Relaxed point defects in DyBO3 (P-1)

Each is one defect in a periodic cell, named by the atoms that it adds and removes. Nearby atoms may have rearranged, and its site needn't be the most stable one. Unless it was free, the lattice is the bulk crystal's, which may come from another functional.

One interstitial Zn atom (B20Dy20O60Zn, charge -1, atomic moments summing to 0.6 μB), relaxed in r2SCAN:
101
Lattice="8.088 -6.0208 -0.026 -6.0642 -6.967 5.9712 -8.3031 -5.1389 -5.9845" pbc="T T T"
O -5.062 -8.93 -5.224
O -7.009 -6.897 -5.201
Dy -4.655 -6.628 -4.868
O -3.258 -10.361 -4.776
O -0.841 -11.497 -4.659
B -8.183 -6.607 -4.552
Dy -1.118 -9.297 -4.4
B 1.708 -9.933 -4.343
B -4.425 -9.788 -4.329
O -8.802 -7.678 -3.881
O -2.622 -7.593 -3.787
O 1.144 -10.295 -3.188
O -5.05 -10.029 -3.163
Zn -0.117 -5.585 -3.01
O -3.406 -13.218 -2.876
O 0.632 -7.711 -2.869
O -5.331 -7.167 -2.831
O -7.755 -9.554 -2.188
O -1.595 -9.578 -2.158
O -3.608 -3.517 -2.14
B -4.035 -13.452 -1.711
B -5.971 -7.419 -1.67
B 1.614 -4.692 -1.659
Dy -7.419 -13.948 -1.614
Dy -9.345 -7.914 -1.644
Dy -3.197 -7.873 -1.62
Dy 2.867 -7.886 -1.61
B 0.084 -7.687 -1.616
B -8.358 -10.6 -1.486
B -2.234 -10.606 -1.462
O -7.65 -11.752 -1.411
O -1.541 -11.769 -1.375
B -4.195 -4.569 -1.425
O 2.479 -5.759 -1.324
O -3.436 -5.687 -1.316
O -5.19 -12.874 -1.239
O -1.019 -6.987 -1.158
O -7.171 -6.877 -1.234
O 4.939 -6.797 -1.206
Dy -11.785 -10.657 -1.116
Dy -5.671 -10.582 -1.146
Dy 0.464 -10.645 -1.141
Dy -1.541 -4.398 -1.022
O -3.408 -14.344 -0.826
O -9.518 -10.285 -0.813
O -3.4 -10.279 -0.814
O 2.737 -10.296 -0.769
O -5.333 -8.26 -0.762
O -1.277 -2.115 -0.795
O 0.8 -8.377 -0.652
O 0.687 -4.124 -0.669
O -6.982 -14.013 0.626
O -7.095 -9.758 0.608
O -0.962 -9.876 0.716
O -9.033 -7.839 0.725
O -5.018 -16.02 0.752
O -2.896 -7.857 0.769
O 3.224 -7.851 0.768
O -2.887 -3.791 0.78
Dy -4.753 -13.735 0.978
O -5.276 -11.148 1.114
Dy -0.625 -7.554 1.104
Dy -6.76 -7.492 1.096
Dy 5.491 -7.481 1.07
O -11.234 -11.339 1.163
O 0.877 -11.259 1.189
O -1.104 -5.262 1.193
O -8.774 -12.377 1.28
O -2.859 -12.448 1.271
O -4.755 -6.366 1.33
B -2.101 -13.567 1.381
B -4.061 -7.529 1.417
B 2.063 -7.535 1.442
O 1.355 -6.383 1.366
B -7.909 -13.445 1.615
B -0.324 -10.716 1.625
B -6.378 -10.448 1.572
Dy -3.098 -10.262 1.577
Dy -9.162 -10.249 1.564
Dy 3.052 -10.223 1.599
Dy 1.123 -4.187 1.572
B -2.259 -4.683 1.665
O -2.688 -14.62 2.095
O -4.7 -8.557 2.112
O 1.461 -8.581 2.144
O -0.962 -10.968 2.785
O -6.927 -10.423 2.825
O -2.888 -4.916 2.83
O -1.244 -8.107 3.119
O -7.441 -7.84 3.145
O -3.674 -10.545 3.744
O 2.508 -10.457 3.837
B -1.87 -8.348 4.284
B -8.003 -8.203 4.3
Dy -5.177 -8.838 4.354
B 1.887 -11.527 4.508
O -5.455 -6.638 4.614
O -3.037 -7.777 4.732
Dy -1.639 -11.508 4.822
O 0.713 -11.238 5.157
O -1.234 -9.207 5.179

One interstitial Zn atom (B20Dy20O60Zn, charge +1, atomic moments summing to 0.8 μB), loosely relaxed in r2SCAN:
101
Lattice="8.088 -6.0208 -0.026 -6.0642 -6.967 5.9712 -8.3031 -5.1389 -5.9845" pbc="T T T"
O -7.056 -6.977 -5.25
Dy -4.804 -6.677 -4.93
O -3.27 -10.409 -4.794
O -0.82 -11.531 -4.643
B -8.203 -6.667 -4.562
Dy -1.145 -9.371 -4.42
B -4.432 -9.823 -4.337
B 1.656 -9.824 -4.338
O -2.811 -7.731 -3.954
O -8.813 -7.718 -3.869
O 1.049 -10.02 -3.157
O -5.027 -10.024 -3.142
Zn -0.758 -5.851 -3.115
O -3.399 -13.225 -2.883
O 0.713 -7.193 -2.86
O -5.402 -7.18 -2.846
O -1.656 -9.505 -2.153
O -3.555 -3.528 -2.152
O -7.739 -9.55 -2.122
Dy -7.421 -13.951 -1.666
B -4.038 -13.471 -1.732
Dy -3.304 -7.897 -1.674
B -6.034 -7.428 -1.682
Dy -9.35 -7.883 -1.636
Dy 2.939 -7.894 -1.626
B 0.179 -7.458 -1.616
B -8.365 -10.612 -1.464
B -2.249 -10.569 -1.462
B -4.179 -4.579 -1.46
O -7.656 -11.766 -1.409
O -1.533 -11.722 -1.406
O 2.549 -5.731 -1.365
B 1.861 -4.564 -1.411
O -5.208 -12.905 -1.274
O 5 -6.832 -1.262
O -3.43 -5.707 -1.348
O -7.205 -6.858 -1.229
O -0.956 -6.784 -1.189
Dy -11.794 -10.668 -1.101
Dy -5.67 -10.619 -1.128
Dy 0.466 -10.611 -1.13
Dy -1.544 -4.425 -0.874
O -3.398 -14.338 -0.83
O -9.529 -10.306 -0.794
O -3.408 -10.284 -0.774
O -5.395 -8.291 -0.782
O 0.807 -8.306 -0.764
O -5.339 -4.272 -0.789
O 0.723 -4.248 -0.692
O -1.258 -2.184 -0.74
O -7.031 -14.012 0.642
O -5.052 -15.952 0.714
O -0.897 -9.885 0.718
O -8.989 -7.916 0.734
O -2.872 -7.884 0.693
O 3.234 -7.875 0.733
O 3.207 -3.863 0.734
O -7.027 -9.902 0.796
O -2.893 -3.824 0.824
Dy -4.701 -13.679 0.925
Dy -6.739 -7.566 1.077
Dy -0.62 -7.567 1.106
Dy 5.477 -7.505 1.087
O -8.918 -12.465 1.18
O -5.208 -11.363 1.161
O -11.324 -11.344 1.208
O 0.912 -11.315 1.182
O -2.769 -12.475 1.293
O -4.741 -6.434 1.318
O -1.092 -5.271 1.273
B -8.168 -13.613 1.416
B -2.052 -13.617 1.388
B -4.028 -7.587 1.379
B 2.073 -7.565 1.408
O 1.37 -6.408 1.352
Dy -9.213 -10.304 1.526
B -0.263 -10.74 1.626
Dy -3.013 -10.294 1.586
Dy 3.046 -10.287 1.59
Dy 1.124 -4.235 1.641
B -6.285 -10.668 1.661
B -2.267 -4.706 1.727
O -2.682 -14.668 2.071
O -4.637 -8.642 2.074
O 1.451 -8.617 2.088
O -0.898 -10.973 2.792
O -2.92 -4.954 2.863
O -6.725 -10.846 2.961
O -7.342 -8.109 3.127
O -1.276 -8.125 3.094
O -3.608 -10.501 3.829
O 2.495 -10.468 3.816
Dy -5.191 -8.827 4.322
B -1.885 -8.361 4.274
B -7.964 -8.323 4.296
B 1.893 -11.53 4.497
O -5.471 -6.653 4.595
O -3.051 -7.787 4.731
Dy -1.513 -11.523 4.845
O 0.731 -11.247 5.176
O -1.238 -9.221 5.158

One interstitial Mg atom (B20Dy20MgO60, charge +2), loosely relaxed in r2SCAN:
101
Lattice="8.088 -6.0208 -0.026 -6.0642 -6.967 5.9712 -8.3031 -5.1389 -5.9845" pbc="T T T"
O -7.088 -6.966 -5.246
Dy -4.821 -6.685 -5.047
O -3.304 -10.393 -4.803
O -0.792 -11.458 -4.608
B -8.241 -6.631 -4.565
Dy -1.159 -9.298 -4.474
B -4.454 -9.762 -4.355
B 1.824 -9.753 -4.23
O -8.921 -7.672 -3.92
O -2.752 -7.733 -3.926
O -5.002 -9.869 -3.139
O -3.651 -13.391 -3.02
O 1.625 -9.908 -2.884
O 0.747 -7.201 -2.896
O -5.354 -6.823 -2.831
Mg -4.714 -4.911 -2.465
O -3.479 -3.395 -2.296
O -1.503 -9.577 -2.211
O -7.755 -9.524 -2.208
B -4.109 -13.472 -1.74
Dy -3.154 -8.008 -1.699
Dy -9.343 -7.908 -1.65
Dy 2.928 -7.879 -1.745
B 0.141 -7.413 -1.716
B -5.976 -7.302 -1.701
Dy -7.42 -13.825 -1.594
B -2.184 -10.6 -1.522
B -8.363 -10.545 -1.475
O 2.553 -5.662 -1.477
B 1.819 -4.519 -1.522
O -1.521 -11.767 -1.44
O -7.648 -11.685 -1.328
O -1.047 -6.85 -1.293
O 4.995 -6.782 -1.26
Dy -1.597 -4.519 -1.271
O -5.218 -12.824 -1.243
Dy -5.635 -10.545 -1.158
O -7.176 -6.814 -1.23
O -3.457 -5.872 -1.19
Dy -11.776 -10.594 -1.046
Dy 0.487 -10.563 -1.017
O -3.336 -10.238 -0.86
O -5.319 -8.204 -0.883
O -3.411 -14.277 -0.838
O -9.521 -10.229 -0.803
O 0.792 -8.248 -0.784
O 0.673 -4.219 -0.811
O -1.325 -2.228 -0.748
O -5.313 -4.536 -0.479
B -4.168 -5.309 -0.135
O -3.146 -4.261 0.614
O -7.035 -13.853 0.748
O -0.843 -9.88 0.736
O -6.919 -9.798 0.698
O -2.823 -7.923 0.683
O 3.22 -7.877 0.686
O -8.938 -7.816 0.694
O 3.188 -3.818 0.697
O -5.028 -15.977 0.889
Dy -0.583 -7.523 1.023
Dy 5.46 -7.454 1.039
O -4.566 -6.254 0.984
Dy -4.73 -13.549 1.06
O -5.108 -11.232 1.12
Dy -6.725 -7.508 1.072
O -2.731 -12.384 1.244
O -11.233 -11.35 1.223
O -1.108 -5.272 1.207
B -2.033 -13.539 1.32
B -3.957 -7.492 1.285
O 1.415 -6.316 1.255
O 0.953 -11.277 1.37
B 2.091 -7.472 1.366
B -8.189 -13.587 1.458
O -8.913 -12.443 1.523
Dy 1.002 -4.19 1.511
B -6.271 -10.665 1.587
Dy -9.022 -10.155 1.583
Dy -3.002 -10.238 1.576
B -2.334 -4.874 1.644
B -0.259 -10.71 1.704
Dy 3.019 -10.014 1.842
O -2.663 -14.591 1.975
O -4.686 -8.337 2.075
O 1.451 -8.452 2.155
O -6.858 -10.915 2.764
O -0.97 -10.909 2.825
O -2.932 -4.987 2.836
O -7.381 -8.16 3.098
O -1.249 -8.033 3.076
O -3.666 -10.406 3.76
O 2.518 -10.346 3.974
B -1.879 -8.278 4.234
Dy -5.258 -8.774 4.304
B -8.026 -8.37 4.272
B 1.884 -11.454 4.553
O -5.49 -6.58 4.581
O -3.057 -7.726 4.708
Dy -1.545 -11.502 4.832
O 0.71 -11.178 5.206
O -1.232 -9.131 5.152

One interstitial Mg atom (B20Dy20MgO60), loosely relaxed in r2SCAN:
101
Lattice="8.088 -6.0208 -0.026 -6.0642 -6.967 5.9712 -8.3031 -5.1389 -5.9845" pbc="T T T"
O -7.046 -6.949 -5.277
Dy -4.798 -6.701 -5.009
O -3.267 -10.377 -4.832
O -0.744 -11.455 -4.596
B -8.178 -6.621 -4.564
Dy -1.165 -9.301 -4.493
B -4.439 -9.797 -4.383
B 1.835 -9.751 -4.246
O -2.74 -7.724 -3.95
O -8.831 -7.668 -3.912
O -5.024 -9.971 -3.192
O -3.571 -13.327 -2.977
O 1.645 -9.905 -2.896
O 0.69 -7.211 -2.922
O -5.274 -6.853 -2.856
Mg -4.681 -4.913 -2.514
O -3.486 -3.379 -2.301
O -7.77 -9.589 -2.235
O -1.545 -9.561 -2.239
Dy -7.376 -13.864 -1.653
B -4.074 -13.464 -1.727
Dy -3.221 -7.951 -1.708
Dy -9.279 -7.884 -1.657
Dy 2.913 -7.914 -1.707
B 0.1 -7.404 -1.728
O -1.555 -11.754 -1.453
B -8.369 -10.596 -1.489
B -2.208 -10.582 -1.537
O 2.54 -5.685 -1.47
B 1.813 -4.536 -1.508
B -5.787 -6.972 -1.444
O -7.645 -11.728 -1.33
O -7.257 -6.858 -1.268
O -1.08 -6.832 -1.293
O 5 -6.778 -1.287
O -5.208 -12.845 -1.241
Dy -5.649 -10.512 -1.159
Dy -1.693 -4.49 -1.171
Dy -11.76 -10.6 -1.098
O -3.502 -5.82 -1.105
Dy 0.48 -10.616 -1.022
O -3.355 -10.225 -0.862
O -3.401 -14.295 -0.825
O -9.519 -10.263 -0.812
O -5.326 -8.278 -0.848
O 0.758 -8.235 -0.801
O 0.679 -4.216 -0.792
O -1.268 -2.159 -0.792
B -4.834 -5.801 -0.475
O -5.365 -4.41 -0.438
O -7.024 -13.876 0.714
O -0.877 -9.874 0.716
O -6.95 -9.846 0.712
O -8.977 -7.861 0.689
O -2.843 -7.912 0.694
O 3.249 -7.817 0.675
O 3.203 -3.835 0.682
O -2.824 -3.774 0.8
O -5.026 -15.985 0.873
Dy -4.742 -13.549 1.047
Dy -6.741 -7.541 0.993
Dy -0.603 -7.512 1.004
Dy 5.516 -7.499 1.037
O -4.672 -6.305 1.013
O -5.131 -11.254 1.148
O -2.738 -12.389 1.239
O -11.214 -11.339 1.21
O -1.077 -5.278 1.196
B -2.057 -13.554 1.319
O 0.87 -11.347 1.29
B -4.002 -7.518 1.281
O 1.388 -6.352 1.278
B -8.17 -13.587 1.427
B 2.101 -7.493 1.363
O -8.875 -12.432 1.493
Dy 1.046 -4.21 1.53
B -6.297 -10.691 1.625
Dy -9.028 -10.152 1.572
Dy -3.032 -10.233 1.556
B -0.292 -10.733 1.663
Dy 3.188 -10.044 1.699
B -2.233 -4.701 1.658
O -2.694 -14.591 1.995
O 1.512 -8.52 2.111
O -4.669 -8.408 2.089
O -6.87 -10.903 2.816
O -0.983 -10.9 2.806
O -2.902 -4.998 2.8
O -7.399 -8.133 3.045
O -1.201 -8.047 3.078
O -3.651 -10.436 3.765
O 2.555 -10.392 3.883
B -8.005 -8.33 4.235
B -1.839 -8.288 4.238
Dy -5.239 -8.797 4.29
B 1.915 -11.471 4.495
O -5.468 -6.604 4.569
O -3.019 -7.732 4.695
Dy -1.54 -11.513 4.813
O -1.2 -9.15 5.147
O 0.741 -11.18 5.153

One interstitial Mg atom (B20Dy20MgO60, charge +1, atomic moments summing to 0.7 μB), loosely relaxed in r2SCAN:
101
Lattice="8.088 -6.0208 -0.026 -6.0642 -6.967 5.9712 -8.3031 -5.1389 -5.9845" pbc="T T T"
O -7.048 -6.955 -5.264
Dy -4.799 -6.696 -5.04
O -3.277 -10.383 -4.826
O -0.753 -11.46 -4.6
B -8.187 -6.625 -4.559
Dy -1.16 -9.31 -4.502
B -4.435 -9.78 -4.37
B 1.825 -9.753 -4.246
O -8.841 -7.669 -3.902
O -2.738 -7.732 -3.942
O -5 -9.914 -3.163
O -3.588 -13.337 -2.983
O 1.616 -9.905 -2.901
O 0.715 -7.198 -2.91
O -5.293 -6.835 -2.842
Mg -4.699 -4.895 -2.528
O -3.491 -3.384 -2.291
O -7.754 -9.561 -2.216
O -1.531 -9.582 -2.232
B -4.083 -13.466 -1.729
Dy -3.176 -8 -1.714
Dy -9.313 -7.9 -1.657
Dy 2.912 -7.876 -1.727
B 0.111 -7.399 -1.725
Dy -7.389 -13.857 -1.644
B -5.86 -7.14 -1.57
B -8.364 -10.578 -1.486
B -2.207 -10.604 -1.533
O 2.545 -5.671 -1.467
B 1.813 -4.526 -1.509
O -1.541 -11.768 -1.442
O -7.647 -11.717 -1.337
O -1.079 -6.839 -1.3
O 4.997 -6.777 -1.278
O -5.212 -12.843 -1.239
Dy -5.646 -10.541 -1.162
O -7.204 -6.82 -1.247
Dy -1.669 -4.478 -1.185
Dy -11.761 -10.599 -1.094
O -3.495 -5.857 -1.137
Dy 0.451 -10.571 -1.027
O -3.35 -10.239 -0.862
O -5.319 -8.26 -0.863
O -3.403 -14.292 -0.83
O -9.52 -10.252 -0.815
O 0.766 -8.235 -0.797
O 0.674 -4.215 -0.796
O -1.271 -2.161 -0.79
O -5.373 -4.502 -0.477
B -4.684 -5.745 -0.397
O -7.025 -13.868 0.725
O -0.869 -9.875 0.726
O -6.937 -9.832 0.706
O -2.841 -7.926 0.683
O -8.966 -7.848 0.676
O 3.235 -7.847 0.663
O 3.201 -3.827 0.689
O -2.855 -3.799 0.778
O -5.023 -15.984 0.866
Dy -6.759 -7.533 1.037
Dy -0.597 -7.512 1.013
Dy 5.502 -7.509 1.031
O -4.653 -6.309 0.979
Dy -4.741 -13.55 1.052
O -5.126 -11.249 1.144
O -2.736 -12.391 1.234
O -11.218 -11.347 1.226
O -1.086 -5.277 1.197
B -2.049 -13.551 1.31
O 0.898 -11.325 1.312
B -3.985 -7.532 1.281
O 1.405 -6.342 1.28
B -8.171 -13.59 1.44
B 2.099 -7.493 1.359
O -8.888 -12.441 1.512
Dy 1.033 -4.208 1.52
B -6.29 -10.682 1.619
Dy -9.023 -10.156 1.578
Dy -3.016 -10.245 1.573
B -2.253 -4.709 1.649
B -0.278 -10.727 1.677
Dy 3.163 -10.024 1.723
O -2.677 -14.591 1.985
O 1.498 -8.507 2.118
O -4.68 -8.388 2.084
O -6.872 -10.894 2.807
O -0.98 -10.91 2.81
O -2.928 -5.005 2.791
O -7.41 -8.131 3.05
O -1.221 -8.047 3.07
O -3.654 -10.424 3.767
O 2.551 -10.378 3.889
B -8.011 -8.33 4.244
B -1.85 -8.286 4.232
Dy -5.239 -8.795 4.3
B 1.911 -11.462 4.496
O -5.473 -6.595 4.557
O -3.029 -7.731 4.7
Dy -1.54 -11.506 4.819
O -1.207 -9.143 5.146
O 0.739 -11.173 5.158

One interstitial C atom (B20CDy20O60, charge +2), loosely relaxed in r2SCAN:
101
Lattice="8.088 -6.0208 -0.026 -6.0642 -6.967 5.9712 -8.3031 -5.1389 -5.9845" pbc="T T T"
O -7.038 -6.961 -5.295
Dy -4.795 -6.651 -4.938
O -3.204 -10.341 -4.825
O -0.778 -11.498 -4.664
B -8.165 -6.635 -4.578
B -4.381 -9.785 -4.369
B 1.684 -9.836 -4.352
Dy -1.093 -9.355 -4.378
B -2.237 -6.375 -4.015
O -8.763 -7.674 -3.86
O -2.789 -7.602 -3.76
O -4.948 -9.998 -3.167
O 1.011 -10.009 -3.199
O 0.132 -7.181 -3.205
O -3.368 -13.159 -2.936
O -5.519 -7.224 -2.919
O -7.693 -9.57 -2.147
O -1.719 -9.535 -2.108
O -3.682 -3.474 -2.119
B -3.963 -13.412 -1.778
B -0.109 -7.336 -1.801
Dy -9.277 -7.858 -1.653
B -6.078 -7.415 -1.716
Dy -7.357 -13.95 -1.645
Dy -3.332 -7.897 -1.575
Dy 2.97 -7.847 -1.526
O 2.546 -5.703 -1.486
B 1.88 -4.524 -1.504
O -7.655 -11.781 -1.397
B -8.332 -10.603 -1.444
B -2.288 -10.583 -1.373
O -3.591 -5.688 -1.379
B -4.288 -4.532 -1.44
O -1.563 -11.726 -1.309
O 5.053 -6.771 -1.272
O -5.098 -12.831 -1.244
Dy -5.656 -10.583 -1.233
Dy 0.45 -10.565 -1.154
O -7.217 -6.813 -1.219
O -1.168 -6.744 -1.222
Dy -11.721 -10.656 -1.137
O 0.735 -8.112 -1.08
Dy -1.595 -4.472 -1.011
O -3.303 -14.325 -0.919
O 2.668 -10.215 -0.751
O -5.428 -8.265 -0.804
O 0.709 -4.216 -0.847
O -1.234 -2.17 -0.756
O -9.456 -10.254 -0.734
O -3.432 -10.283 -0.631
O -4.961 -15.959 0.673
O -6.729 -14.077 0.666
O -0.733 -9.791 0.727
O -2.817 -7.827 0.717
O 3.272 -7.814 0.742
O 3.243 -3.842 0.699
Dy -4.464 -13.77 0.838
O -6.784 -10.027 0.753
O -8.941 -7.841 0.831
O -2.867 -3.81 0.78
Dy 5.544 -7.485 1.045
Dy -6.662 -7.569 1.093
Dy -0.566 -7.47 1.068
O -11.281 -11.335 1.246
O 0.999 -11.313 1.187
O -1.027 -5.216 1.229
O -2.719 -12.335 1.345
O 1.416 -6.356 1.331
O -8.99 -12.347 1.422
B -3.975 -7.559 1.419
B 2.121 -7.51 1.435
O -4.693 -6.415 1.363
B -1.988 -13.475 1.476
O -5.952 -12.146 1.571
B -0.127 -10.687 1.637
Dy 3.108 -10.267 1.607
Dy -9.232 -10.177 1.628
Dy 1.131 -4.167 1.582
Dy -2.773 -10.092 1.693
B -2.208 -4.66 1.684
C -6.74 -13.34 1.847
B -6.649 -10.913 1.767
O -2.68 -14.533 2.135
O -4.558 -8.639 2.083
O 1.503 -8.557 2.116
O -0.779 -10.896 2.803
O -2.826 -4.919 2.842
O -7.289 -10.755 2.914
O -1.331 -8.182 3.018
O -7.253 -8.02 3.15
O -3.527 -10.436 3.823
O 2.57 -10.421 3.833
Dy -5.168 -8.774 4.32
B -7.904 -8.274 4.299
B -1.844 -8.339 4.261
B 1.962 -11.477 4.525
O -5.416 -6.606 4.622
O -2.994 -7.749 4.741
Dy -1.464 -11.477 4.839
O 0.799 -11.167 5.2
O -1.157 -9.146 5.17

One interstitial C atom (B20CDy20O60, charge +4), loosely relaxed in r2SCAN:
101
Lattice="8.088 -6.0208 -0.026 -6.0642 -6.967 5.9712 -8.3031 -5.1389 -5.9845" pbc="T T T"
O -7.049 -7.152 -5.295
Dy -4.834 -6.716 -4.942
O -3.259 -10.49 -4.758
B -7.982 -6.61 -4.457
O 0.037 -11.226 -4.381
B -4.479 -9.909 -4.37
Dy -1.555 -9.151 -4.443
O -2.847 -7.523 -3.851
O -8.873 -7.403 -3.81
C 1.026 -8.778 -3.505
O -5.083 -10.068 -3.19
O 0.486 -7.624 -3.06
O -5.543 -7.187 -2.903
O -3.409 -13.314 -2.848
O 1.603 -9.586 -2.798
O -7.804 -9.485 -2.189
O -1.599 -9.481 -2.22
O -3.59 -3.543 -2.133
Dy -7.444 -13.845 -1.686
B -4.076 -13.51 -1.702
B -6.073 -7.405 -1.686
Dy -9.357 -7.822 -1.574
Dy -3.288 -7.845 -1.591
B 0.049 -7.51 -1.624
O 2.464 -5.812 -1.561
B 1.835 -4.612 -1.556
B -8.351 -10.535 -1.455
B -2.221 -10.522 -1.492
Dy 3.043 -7.931 -1.513
O -7.637 -11.683 -1.382
O -1.519 -11.67 -1.385
O -1.021 -6.778 -1.356
B -4.193 -4.578 -1.393
O -5.228 -12.869 -1.269
Dy -11.58 -10.667 -1.309
O 5.063 -6.798 -1.275
O -3.484 -5.721 -1.332
O -7.224 -6.828 -1.17
Dy -5.664 -10.526 -1.14
Dy -1.514 -4.504 -1.149
Dy 0.492 -10.627 -0.988
O -3.503 -14.382 -0.756
O -3.382 -10.206 -0.828
O -5.382 -8.228 -0.789
O 0.784 -8.214 -0.761
O 0.72 -4.244 -0.849
O 2.775 -10.289 -0.679
O -9.496 -10.234 -0.73
O -1.187 -2.123 -0.686
O -7.102 -13.828 0.745
O -7.048 -9.805 0.725
O -0.857 -9.834 0.712
O -2.845 -7.837 0.739
O 3.231 -3.951 0.665
O -2.857 -3.819 0.699
B -13.124 -11.53 0.764
O 3.284 -7.844 0.776
Dy -4.783 -13.396 0.918
O -11.77 -11.627 0.863
O -9 -7.865 0.862
O -5.23 -11.251 1.145
Dy 5.486 -7.617 1.101
Dy -6.698 -7.525 1.128
Dy -0.603 -7.509 1.092
O -0.997 -5.214 1.102
O -5.307 -15.912 1.198
O 0.934 -11.268 1.197
O -2.805 -12.425 1.275
O -8.982 -12.329 1.279
O 1.397 -6.406 1.335
B -2.115 -13.585 1.438
B -8.257 -13.452 1.394
B -4.009 -7.571 1.435
B 2.11 -7.548 1.449
O -4.713 -6.414 1.437
Dy -3.007 -10.236 1.538
B -0.237 -10.684 1.641
B -6.373 -10.627 1.618
Dy 3.112 -10.275 1.621
Dy -9.145 -10.19 1.609
B -2.174 -4.674 1.558
Dy 1.1 -4.245 1.579
O -2.769 -14.629 2.103
O -4.627 -8.655 2.062
O 1.518 -8.604 2.135
O -2.752 -4.935 2.736
O -0.886 -10.913 2.79
O -6.943 -10.79 2.83
O -1.14 -8.06 3.122
O -7.069 -7.818 3.32
O -3.56 -10.538 3.76
O 2.583 -10.601 3.857
B -1.87 -8.361 4.22
Dy -5.148 -8.928 4.289
B -7.827 -8.199 4.377
O -3.099 -7.828 4.53
Dy -1.569 -11.531 4.736
B 1.947 -11.421 4.726
O 0.72 -11.152 5.236
O -1.257 -9.192 5.164
O -5.324 -6.415 5.342

One interstitial C atom (B20CDy20O60), loosely relaxed in r2SCAN:
101
Lattice="8.088 -6.0208 -0.026 -6.0642 -6.967 5.9712 -8.3031 -5.1389 -5.9845" pbc="T T T"
O -6.954 -7.192 -5.42
Dy -4.785 -6.638 -5.046
O -0.807 -11.178 -4.696
O -3.188 -10.394 -4.744
Dy -1.19 -9.039 -4.419
B 1.491 -10.072 -4.301
B -4.398 -9.872 -4.348
C -7.67 -5.323 -4.315
B -7.461 -6.866 -4.084
O -8.658 -7.6 -3.77
O -2.812 -7.515 -3.831
O -5.058 -10.105 -3.198
O -6.223 -7.318 -3.209
O -3.377 -13.252 -2.878
O 1.431 -9.783 -2.896
O 0.566 -7.138 -2.89
O -1.595 -9.477 -2.184
O -7.728 -9.537 -2.125
O -3.628 -3.498 -2.109
B -6.265 -7.449 -1.816
Dy -7.361 -13.905 -1.669
B -4.029 -13.451 -1.709
Dy 2.807 -7.947 -1.694
B 0.055 -7.368 -1.674
Dy -9.376 -7.877 -1.622
B -2.223 -10.534 -1.499
Dy -3.138 -7.868 -1.526
O -3.594 -5.732 -1.478
O 2.593 -5.737 -1.469
B 1.862 -4.596 -1.511
O -7.647 -11.735 -1.375
O -1.527 -11.685 -1.442
B -8.351 -10.575 -1.432
B -4.251 -4.548 -1.427
O -5.2 -12.861 -1.278
O -1.109 -6.805 -1.174
O 5.057 -6.806 -1.218
Dy -5.648 -10.584 -1.145
Dy 0.49 -10.53 -1.071
O -5.347 -8.179 -1.109
O -7.257 -6.819 -1.127
Dy -1.539 -4.533 -1.125
Dy -11.788 -10.596 -1.018
O -3.413 -14.302 -0.784
O -9.508 -10.254 -0.758
O -3.376 -10.208 -0.805
O 0.723 -8.197 -0.77
O 0.693 -4.341 -0.836
O -1.227 -2.217 -0.786
O 2.753 -10.27 -0.661
O -7.061 -13.84 0.729
O -0.889 -9.86 0.74
O -6.982 -9.827 0.711
O -8.985 -7.854 0.745
O 3.327 -7.872 0.739
O 3.282 -3.901 0.706
O -5.111 -15.916 0.81
O -2.849 -7.853 0.768
O -2.802 -3.854 0.774
Dy -4.755 -13.625 1.073
O -11.341 -11.385 1.148
Dy -6.724 -7.525 1.091
Dy -0.568 -7.534 1.089
Dy 5.643 -7.545 1.078
O -8.902 -12.347 1.233
O -5.211 -11.303 1.177
O 0.921 -11.284 1.242
O -2.784 -12.423 1.256
O -4.725 -6.405 1.327
O 1.432 -6.432 1.297
O -1.013 -5.28 1.262
B -2.056 -13.558 1.384
B -8.21 -13.472 1.398
B -4.02 -7.552 1.43
B 2.163 -7.57 1.393
B -6.379 -10.713 1.617
Dy -3.029 -10.277 1.596
Dy -9.18 -10.229 1.597
Dy 3.158 -10.24 1.628
Dy 1.136 -4.3 1.566
B -0.267 -10.727 1.652
B -2.191 -4.714 1.7
O -2.667 -14.589 2.094
O -4.653 -8.611 2.073
O 1.53 -8.603 2.101
O -0.939 -10.973 2.795
O -7.031 -10.948 2.779
O -2.841 -4.934 2.86
O -7.357 -8.105 3.1
O -1.164 -8.112 3.102
O -3.601 -10.477 3.811
O 2.573 -10.437 3.861
Dy -5.191 -8.811 4.342
B -7.951 -8.326 4.291
B -1.822 -8.321 4.255
B 1.926 -11.47 4.546
O -2.997 -7.742 4.679
O -5.487 -6.625 4.651
Dy -1.494 -11.547 4.842
O 0.75 -11.113 5.174
O -1.201 -9.173 5.178
